Relaxed crystal structures

Co3PtC (Pm-3m), relaxed in r2SCAN:
{"group": "Pm-3m", "cell": {"a": 3.806}, "sites": [["Pt", "1a", 0, 0, 0], ["Co", "3c", 0, 0.5, 0.5], ["C", "1b", 0.5, 0.5, 0.5]]}

Co3PtO (R-3m), relaxed in r2SCAN:
{"group": "R-3m", "cell": {"a": 5.418, "c": 13.71}, "sites": [["Co", "18h", 0.1535, 0.8465, 0.0952], ["Pt", "6c", 0, 0, 0.2651], ["O", "3a", 0, 0, 0], ["O", "3b", 0, 0, 0.5]]}

Co2PtN (Cmcm), relaxed in r2SCAN:
{"group": "Cmcm", "cell": {"a": 2.765, "b": 4.852, "c": 12.925}, "sites": [["Co", "8f", 0, 0.3078, 0.0838], ["Pt", "4c", 0, 0.6414, 0.25], ["N", "4a", 0, 0, 0]]}

Co2PtN (P63/mmc), no spin, relaxed in r2SCAN:
{"group": "P6_3/mmc", "cell": {"a": 2.751, "c": 12.774}, "sites": [["Co", "4f", "1/3", "2/3", 0.0806], ["Pt", "2d", "1/3", "2/3", 0.75], ["N", "2a", 0, 0, 0]]}

Co3PtN (P63/mmc), relaxed in r2SCAN:
{"group": "P6_3/mmc", "cell": {"a": 5.352, "c": 8.874}, "sites": [["Pt", "2a", 0, 0, 0], ["Pt", "2c", "1/3", "2/3", 0.25], ["N", "4f", "1/3", "2/3", 0.6114], ["Co", "6g", 0.5, 0, 0], ["Co", "6h", 0.8453, 0.6906, 0.25]]}

Co3PtN (Cmcm), relaxed in r2SCAN:
{"group": "Cmcm", "cell": {"a": 2.802, "b": 10.296, "c": 7.797}, "sites": [["Pt", "4c", 0, 0.2692, 0.25], ["N", "4a", 0, 0, 0], ["Co", "4c", 0, 0.9975, 0.25], ["Co", "8f", 0, 0.6254, 0.4563]]}
